Relaxed structures: Fm-3m ScSb(100) on R32 Ni3Se2(10-11)

5 cells of ScSb(100) on 5 of Ni3Se2(10-11), with [03-1] along [11-2-3]; the film is strained by +1.5% and +0.3% in the plane and −0.1% along its normal. The learned potential PET-MAD placed the film on the substrate, for up to three pairs of terminations. DFT then relaxed up to 6 Å on each side of the interface, with the rest of the substrate held and the rest of the film rigid, and the same atoms of each slab alone.

The interface (45 Ni, 20 Sb, 20 Sc and 30 Se atoms), relaxed in r2SCAN+rVV10:
115
Lattice="4.0933 8.3793 0 -8.4282 4.1897 0 0 0 35.84" pbc="T T F"
Se -7.475 5.054 6.946
Se -3.285 5.054 6.946
Se 0.904 5.054 6.946
Se -3.334 9.243 6.946
Se 0.856 9.243 6.946
Ni -4.182 2.937 7.256
Ni 0.007 2.937 7.256
Ni -4.231 7.127 7.256
Ni -0.041 7.127 7.256
Ni -4.279 11.316 7.256
Ni -1.137 0.894 8.092
Ni -5.375 5.084 8.092
Ni -1.185 5.084 8.092
Ni -5.424 9.273 8.092
Ni -1.234 9.273 8.092
Se -5.397 3.002 9.211
Se -1.207 3.002 9.211
Ni -7.453 4.16 9.186
Ni -3.263 4.16 9.186
Ni 0.927 4.16 9.186
Se -5.445 7.192 9.211
Se -1.255 7.192 9.211
Se 2.935 7.192 9.211
Ni -3.311 8.35 9.186
Ni 0.879 8.35 9.186
Se -7.413 5.226 11.236
Se -3.223 5.226 11.236
Se 0.967 5.226 11.236
Se -3.271 9.416 11.236
Se 0.919 9.416 11.236
Ni -4.282 3.101 11.264
Ni -0.092 3.101 11.264
Ni -4.331 7.29 11.264
Ni -0.141 7.29 11.264
Ni -4.379 11.48 11.264
Ni -1.097 0.988 12.306
Ni -5.335 5.178 12.306
Ni -1.145 5.178 12.306
Ni -5.384 9.367 12.306
Ni -1.194 9.367 12.306
Ni -7.426 4.144 13.336
Ni -3.238 4.144 13.319
Ni 0.938 4.157 13.322
Se -5.344 3.067 13.38
Se -1.16 3.063 13.37
Se -5.415 7.262 13.357
Se -1.204 7.271 13.37
Se 2.995 7.26 13.383
Ni -3.295 8.347 13.355
Ni 0.908 8.356 13.351
Se -3.196 5.297 15.346
Ni -0.022 3.122 15.427
Ni -4.2 3.153 15.427
Se -7.394 5.21 15.437
Se 1.019 5.251 15.357
Ni -4.32 7.316 15.434
Ni -0.062 7.338 15.429
Se 0.965 9.445 15.447
Ni -4.304 11.482 15.447
Se -3.203 9.374 15.485
Ni -1.041 5.228 16.41
Ni -1.035 1.07 16.545
Ni -5.319 5.232 16.48
Ni -5.326 9.389 16.456
Ni -1.151 9.362 16.595
Se -1.202 3.213 17.442
Se -5.162 3.147 17.525
Se -1.049 7.2 17.537
Se -5.622 7.318 17.469
Se 3.017 7.321 17.5
Ni -7.335 4.109 17.637
Ni -3.19 4.44 17.568
Ni 0.956 8.422 17.619
Ni -3.321 7.787 17.73
Ni 0.72 4.09 18.491
Sb -3.279 6.197 19.828
Sc 2.951 8.344 19.991
Sb 0.08 8.887 20.036
Sc -2.957 9.18 20.03
Sc -3.668 3.339 20.051
Sb -6.701 3.746 20.115
Sb 2.467 5.367 20.089
Sc -0.363 5.972 20.114
Sc -6.192 6.608 20.133
Sb -0.665 2.904 20.243
Sc -3.282 6.298 22.937
Sb -3.667 3.385 22.998
Sc -6.628 3.776 23.013
Sc 2.565 5.448 22.991
Sb -0.364 5.904 23.036
Sb -6.205 6.698 23.047
Sb 2.973 8.393 22.996
Sc 0.057 8.825 22.975
Sb -2.905 9.217 22.969
Sc -0.713 2.962 23.082
Sb -0.735 2.956 25.891
Sb -6.61 3.794 25.891
Sb 2.588 5.47 25.891
Sb -3.287 6.308 25.891
Sb 0.036 8.822 25.891
Sc -3.671 3.374 25.978
Sc -0.348 5.888 25.978
Sc -6.224 6.726 25.978
Sc 2.975 8.402 25.978
Sc -2.901 9.24 25.978
Sc -0.734 2.961 28.712
Sc -6.609 3.799 28.712
Sc 2.589 5.475 28.712
Sc -3.286 6.313 28.712
Sc 0.036 8.827 28.712
Sb -3.669 3.377 28.996
Sb -0.346 5.891 28.996
Sb -6.222 6.729 28.996
Sb 2.976 8.405 28.996
Sb -2.899 9.243 28.996

The strained slab of Fm-3m ScSb(100) alone (20 Sb and 20 Sc atoms), relaxed in r2SCAN+rVV10:
40
Lattice="4.0933 8.3793 0 -8.4282 4.1897 0 0 0 22.4" pbc="T T F"
Sb -0.72 2.917 6.693
Sb -6.595 3.755 6.693
Sb 2.603 5.431 6.693
Sb -3.272 6.269 6.693
Sb 0.051 8.783 6.693
Sc -3.658 3.336 6.954
Sc -0.335 5.85 6.954
Sc -6.21 6.688 6.954
Sc 2.988 8.364 6.954
Sc -2.887 9.202 6.954
Sc -0.722 2.914 9.679
Sc -6.597 3.752 9.679
Sc 2.601 5.428 9.679
Sc -3.274 6.266 9.679
Sc 0.049 8.78 9.679
Sb -3.659 3.333 9.793
Sb -0.336 5.847 9.793
Sb -6.212 6.685 9.793
Sb 2.987 8.361 9.793
Sb -2.889 9.199 9.793
Sb -0.724 2.91 12.625
Sb -6.6 3.748 12.625
Sb 2.599 5.424 12.625
Sb -3.277 6.262 12.625
Sb 0.046 8.775 12.625
Sc -3.661 3.328 12.711
Sc -0.338 5.842 12.711
Sc -6.213 6.68 12.711
Sc 2.985 8.356 12.711
Sc -2.89 9.194 12.711
Sc -0.723 2.915 15.446
Sc -6.599 3.753 15.446
Sc 2.6 5.429 15.446
Sc -3.276 6.266 15.446
Sc 0.047 8.78 15.446
Sb -3.659 3.331 15.73
Sb -0.336 5.845 15.73
Sb -6.212 6.683 15.73
Sb 2.987 8.359 15.73
Sb -2.889 9.197 15.73
